Relaxed structures from a DFT study of HCl adsorbed on Si(111), with one OH on each top Si atom

They can include metastable forms and reference structures, such as a clean host or a free molecule. Learned potentials proposed many of the starting structures, and made any amorphous part.

A slab (ClH19O9Si54), relaxed in r2SCAN+rVV10 with the first 27 atoms held:
83
Lattice="11.531 0 0 -5.7655 9.9862 0 0 0 28" pbc="T T F"
H 1.922 1.11 5
H 5.765 1.11 5
H 9.609 1.11 5
H 0 4.439 5
H 3.844 4.439 5
H 7.687 4.439 5
H -1.922 7.768 5
H 1.922 7.768 5
H 5.765 7.768 5
Si 1.922 1.11 6.495
Si 5.766 1.11 6.495
Si 9.609 1.11 6.495
Si 0 4.438 6.495
Si 3.844 4.438 6.495
Si 7.687 4.438 6.495
Si -1.922 7.767 6.495
Si 1.922 7.767 6.495
Si 5.766 7.767 6.495
Si 0 0 7.28
Si 3.844 0 7.28
Si 7.687 0 7.28
Si -1.922 3.329 7.28
Si 1.922 3.329 7.28
Si 5.766 3.329 7.28
Si -3.844 6.657 7.28
Si 0 6.657 7.28
Si 3.844 6.657 7.28
Si 3.858 0.009 9.614
Si 11.525 0.006 9.62
Si -1.923 3.336 9.627
Si 1.923 3.332 9.631
Si 5.752 3.341 9.64
Si 0.001 6.647 9.634
Si 7.688 6.636 9.631
Si 3.851 6.655 9.641
Si 1.921 9.983 9.618
Si -3.833 8.873 10.332
Si -0.002 2.223 10.406
Si 3.835 2.215 10.432
Si 7.68 2.218 10.376
Si -1.919 5.545 10.449
Si 1.929 5.548 10.433
Si 0.003 8.87 10.4
Si 3.842 8.88 10.412
Si 5.768 5.554 10.48
Si 7.667 2.197 12.709
Si -3.79 8.859 12.65
Si 0.014 8.854 12.747
Si -0.013 2.204 12.755
Si 3.832 2.196 12.795
Si -1.915 5.518 12.82
Si 1.943 5.527 12.793
Si 3.83 8.884 12.768
Si 5.78 5.536 12.875
Si 5.809 7.828 13.448
Si 1.891 1.046 13.504
Si 5.768 1.076 13.531
Si 9.581 1.118 13.535
Si -1.906 7.752 13.534
Si 0.027 4.404 13.567
Si 3.846 4.398 13.615
Si 7.705 4.364 13.589
Si 1.925 7.743 13.557
O 1.766 0.722 15.154
O 5.799 0.935 15.194
O 9.527 1.069 15.198
O 7.737 4.052 15.217
O 0.062 4.227 15.221
O -1.959 7.749 15.197
O 1.902 7.655 15.216
O 5.94 8.09 15.166
O 3.812 4.208 15.255
H -5.086 8.88 15.437
H 9.294 1.905 15.621
H -1.763 8.589 15.626
H 1.611 1.485 15.722
H 5.847 1.765 15.681
H 0.221 5.025 15.737
H 1.937 8.495 15.688
H 7.328 4.708 15.814
H 4.316 4.835 15.806
H 5.944 7.18 15.96
Cl 5.89 5.955 16.884

A slab (ClH19O9Si54), relaxed in r2SCAN+rVV10 with the first 27 atoms held:
83
Lattice="11.531 0 0 -5.7655 9.9862 0 0 0 28" pbc="T T F"
H 1.922 1.11 5
H 5.765 1.11 5
H 9.609 1.11 5
H 0 4.439 5
H 3.844 4.439 5
H 7.687 4.439 5
H -1.922 7.768 5
H 1.922 7.768 5
H 5.765 7.768 5
Si 1.922 1.11 6.495
Si 5.766 1.11 6.495
Si 9.609 1.11 6.495
Si 0 4.438 6.495
Si 3.844 4.438 6.495
Si 7.687 4.438 6.495
Si -1.922 7.767 6.495
Si 1.922 7.767 6.495
Si 5.766 7.767 6.495
Si 0 0 7.28
Si 3.844 0 7.28
Si 7.687 0 7.28
Si -1.922 3.329 7.28
Si 1.922 3.329 7.28
Si 5.766 3.329 7.28
Si -3.844 6.657 7.28
Si 0 6.657 7.28
Si 3.844 6.657 7.28
Si 0.005 0.004 9.622
Si 3.853 0 9.627
Si 7.695 0.007 9.642
Si 1.911 3.326 9.632
Si 5.767 3.311 9.624
Si 9.604 3.33 9.639
Si -3.83 6.659 9.627
Si -0.001 6.661 9.632
Si 3.829 6.661 9.611
Si 5.757 5.545 10.335
Si -0.01 2.215 10.428
Si 3.837 2.219 10.409
Si -1.914 5.547 10.442
Si 1.919 5.548 10.413
Si -3.838 8.882 10.401
Si 0.01 8.878 10.425
Si 3.859 8.871 10.405
Si 7.688 2.225 10.462
Si 5.706 5.532 12.657
Si -3.823 8.869 12.748
Si -0.029 2.205 12.785
Si 3.82 2.197 12.76
Si 7.678 2.2 12.847
Si -1.893 5.549 12.814
Si 1.912 5.544 12.765
Si 3.874 8.844 12.754
Si 0.028 8.861 12.781
Si 7.638 4.484 13.427
Si 1.893 1.089 13.545
Si 3.821 4.411 13.526
Si 5.813 7.707 13.499
Si 9.607 1.045 13.586
Si 5.726 1.084 13.568
Si 0.034 4.412 13.592
Si -1.907 7.776 13.567
Si 1.962 7.753 13.561
O 5.953 7.393 15.147
O 9.581 0.774 15.219
O 5.652 0.926 15.226
O 1.89 0.969 15.208
O 3.871 4.325 15.188
O 0.256 4.417 15.225
O 7.394 4.691 15.163
O -1.959 7.721 15.225
O 2.058 7.69 15.218
H 7.052 5.566 15.435
H 2.311 8.518 15.646
H 5.448 1.722 15.729
H 1.732 1.792 15.684
H 3.48 5.066 15.663
H 6.133 8.156 15.709
H -1.663 8.513 15.687
H 9.471 1.561 15.791
H -0.512 4.187 15.786
H 8.157 4.239 15.878
Cl 9.26 3.463 16.767

A slab (ClH19O9Si54), relaxed in r2SCAN+rVV10 with the first 27 atoms held:
83
Lattice="11.531 0 0 -5.7655 9.9862 0 0 0 28" pbc="T T F"
H 1.922 1.11 5
H 5.765 1.11 5
H 9.609 1.11 5
H 0 4.439 5
H 3.844 4.439 5
H 7.687 4.439 5
H -1.922 7.768 5
H 1.922 7.768 5
H 5.765 7.768 5
Si 1.922 1.11 6.495
Si 5.766 1.11 6.495
Si 9.609 1.11 6.495
Si 0 4.438 6.495
Si 3.844 4.438 6.495
Si 7.687 4.438 6.495
Si -1.922 7.767 6.495
Si 1.922 7.767 6.495
Si 5.766 7.767 6.495
Si 0 0 7.28
Si 3.844 0 7.28
Si 7.687 0 7.28
Si -1.922 3.329 7.28
Si 1.922 3.329 7.28
Si 5.766 3.329 7.28
Si -3.844 6.657 7.28
Si 0 6.657 7.28
Si 3.844 6.657 7.28
Si 0.001 0.004 9.631
Si 3.83 0.012 9.64
Si 7.685 0.007 9.627
Si 1.929 3.326 9.642
Si 5.766 3.307 9.631
Si 9.61 3.319 9.634
Si -3.829 6.666 9.614
Si -0.001 6.654 9.618
Si 3.838 6.664 9.619
Si 5.776 5.544 10.332
Si 0.007 2.219 10.434
Si 7.69 2.216 10.449
Si -1.918 5.542 10.4
Si 1.92 5.552 10.411
Si -3.853 8.873 10.43
Si -0.008 8.875 10.378
Si 3.842 8.881 10.406
Si 3.846 2.226 10.481
Si -1.907 5.526 12.746
Si 5.82 5.531 12.65
Si -0.022 8.855 12.712
Si 0.021 2.198 12.795
Si 7.694 2.19 12.819
Si 1.908 5.556 12.767
Si -3.857 8.854 12.792
Si 3.83 8.862 12.755
Si 3.858 2.207 12.876
Si 3.888 4.5 13.447
Si 7.704 4.425 13.534
Si -1.923 7.733 13.531
Si 5.733 7.704 13.503
Si 1.892 7.775 13.536
Si 5.784 1.037 13.59
Si 1.924 1.068 13.615
Si 9.635 1.076 13.567
Si 0.005 4.414 13.557
O 5.819 0.729 15.218
O 9.669 0.897 15.221
O -0.015 4.328 15.217
O 7.653 4.426 15.196
O 4.02 4.765 15.165
O 5.609 7.378 15.153
O -1.904 7.588 15.194
O 1.838 7.724 15.198
O 1.894 0.873 15.255
H 4.53 5.552 15.435
H 7.863 5.264 15.623
H 1.603 8.559 15.623
H 9.821 1.695 15.739
H 0.031 5.167 15.688
H 5.453 8.14 15.723
H -1.881 8.418 15.684
H 5.406 1.384 15.814
H 2.395 1.503 15.806
H 4.021 3.855 15.959
Cl 3.964 2.628 16.88

A slab (ClH19O9Si54), relaxed in r2SCAN+rVV10 with the first 27 atoms held:
83
Lattice="11.531 0 0 -5.7655 9.9862 0 0 0 28" pbc="T T F"
H 1.922 1.11 5
H 5.765 1.11 5
H 9.609 1.11 5
H 0 4.439 5
H 3.844 4.439 5
H 7.687 4.439 5
H -1.922 7.768 5
H 1.922 7.768 5
H 5.765 7.768 5
Si 1.922 1.11 6.495
Si 5.766 1.11 6.495
Si 9.609 1.11 6.495
Si 0 4.438 6.495
Si 3.844 4.438 6.495
Si 7.687 4.438 6.495
Si -1.922 7.767 6.495
Si 1.922 7.767 6.495
Si 5.766 7.767 6.495
Si 0 0 7.28
Si 3.844 0 7.28
Si 7.687 0 7.28
Si -1.922 3.329 7.28
Si 1.922 3.329 7.28
Si 5.766 3.329 7.28
Si -3.844 6.657 7.28
Si 0 6.657 7.28
Si 3.844 6.657 7.28
Si 3.85 0.001 9.64
Si -1.907 3.332 9.612
Si 1.924 3.332 9.632
Si 5.753 3.33 9.627
Si -0.008 6.664 9.642
Si 3.834 6.657 9.627
Si 7.684 6.661 9.622
Si -5.754 9.983 9.631
Si 1.92 9.969 9.624
Si 7.697 2.216 10.336
Si 0.004 2.218 10.411
Si 3.838 2.217 10.443
Si -1.936 5.542 10.407
Si 1.914 5.549 10.425
Si 5.762 5.553 10.398
Si -3.831 8.872 10.428
Si 3.852 8.875 10.409
Si 0.001 8.882 10.463
Si 7.747 2.202 12.658
Si 5.746 5.54 12.744
Si 0.01 2.216 12.762
Si 3.814 2.221 12.816
Si -1.952 5.515 12.755
Si 1.895 5.531 12.781
Si -3.812 8.861 12.784
Si 0.011 8.855 12.848
Si 3.869 8.854 12.76
Si 5.816 1.154 13.428
Si 9.634 1.081 13.527
Si 7.64 4.379 13.499
Si 5.796 7.746 13.544
Si 1.888 1.083 13.591
Si -0.039 4.423 13.56
Si 3.833 4.448 13.566
Si -1.917 7.701 13.588
Si 1.964 7.739 13.569
O 7.492 4.068 15.147
O 9.591 0.998 15.189
O 1.661 1.084 15.223
O 6.063 1.363 15.164
O -0.132 4.353 15.217
O 3.889 4.396 15.225
O -1.893 7.431 15.22
O 2.039 7.581 15.227
O 5.799 7.624 15.206
H 6.404 2.24 15.434
H 10.001 1.732 15.661
H 7.309 4.831 15.707
H -0.371 5.181 15.651
H 3.609 5.194 15.686
H 2.245 8.377 15.729
H 5.961 8.446 15.683
H 2.429 0.857 15.786
H -1.783 8.219 15.791
H 5.301 0.915 15.873
Cl 4.186 0.133 16.76

A slab (ClH19O9Si54), relaxed in r2SCAN+rVV10 with the first 27 atoms held:
83
Lattice="11.531 0 0 -5.7655 9.9862 0 0 0 28" pbc="T T F"
H 1.922 1.11 5
H 5.765 1.11 5
H 9.609 1.11 5
H 0 4.439 5
H 3.844 4.439 5
H 7.687 4.439 5
H -1.922 7.768 5
H 1.922 7.768 5
H 5.765 7.768 5
Si 1.922 1.11 6.495
Si 5.766 1.11 6.495
Si 9.609 1.11 6.495
Si 0 4.438 6.495
Si 3.844 4.438 6.495
Si 7.687 4.438 6.495
Si -1.922 7.767 6.495
Si 1.922 7.767 6.495
Si 5.766 7.767 6.495
Si 0 0 7.28
Si 3.844 0 7.28
Si 7.687 0 7.28
Si -1.922 3.329 7.28
Si 1.922 3.329 7.28
Si 5.766 3.329 7.28
Si -3.844 6.657 7.28
Si 0 6.657 7.28
Si 3.844 6.657 7.28
Si 0.007 0.006 9.619
Si 7.673 0.009 9.614
Si -1.922 3.333 9.631
Si 1.925 3.336 9.627
Si 5.78 3.341 9.64
Si 0 6.648 9.635
Si 3.844 6.636 9.631
Si 7.682 6.655 9.642
Si -1.919 9.984 9.618
Si 3.835 8.873 10.332
Si 0.004 2.223 10.405
Si 3.853 2.218 10.378
Si 7.699 2.216 10.432
Si -1.927 5.548 10.436
Si 1.921 5.546 10.448
Si -3.839 8.88 10.41
Si -0.002 8.871 10.401
Si 5.766 5.555 10.481
Si 3.868 2.2 12.711
Si -0.013 8.856 12.748
Si 3.789 8.861 12.651
Si 0.016 2.205 12.754
Si 7.703 2.197 12.795
Si -1.94 5.527 12.797
Si 1.918 5.519 12.818
Si -3.827 8.886 12.766
Si 5.755 5.537 12.876
Si 5.725 7.83 13.442
Si 9.646 1.046 13.505
Si 1.955 1.119 13.536
Si 5.769 1.077 13.532
Si 1.907 7.753 13.535
Si -0.021 4.404 13.567
Si 3.83 4.368 13.591
Si 7.689 4.398 13.617
Si -1.924 7.744 13.558
O 9.775 0.719 15.154
O 5.744 0.934 15.195
O 2.007 1.07 15.198
O 3.793 4.06 15.218
O -0.052 4.222 15.221
O -1.904 7.661 15.217
O 1.96 7.749 15.197
O 5.597 8.1 15.162
O 7.714 4.204 15.257
H 5.089 8.888 15.433
H 2.25 1.902 15.622
H 1.763 8.587 15.628
H 9.946 1.479 15.723
H 5.724 1.765 15.684
H -0.188 5.02 15.742
H -1.935 8.501 15.688
H 4.21 4.713 15.814
H 7.211 4.835 15.805
H 5.588 7.202 15.946
Cl 5.638 5.96 16.874
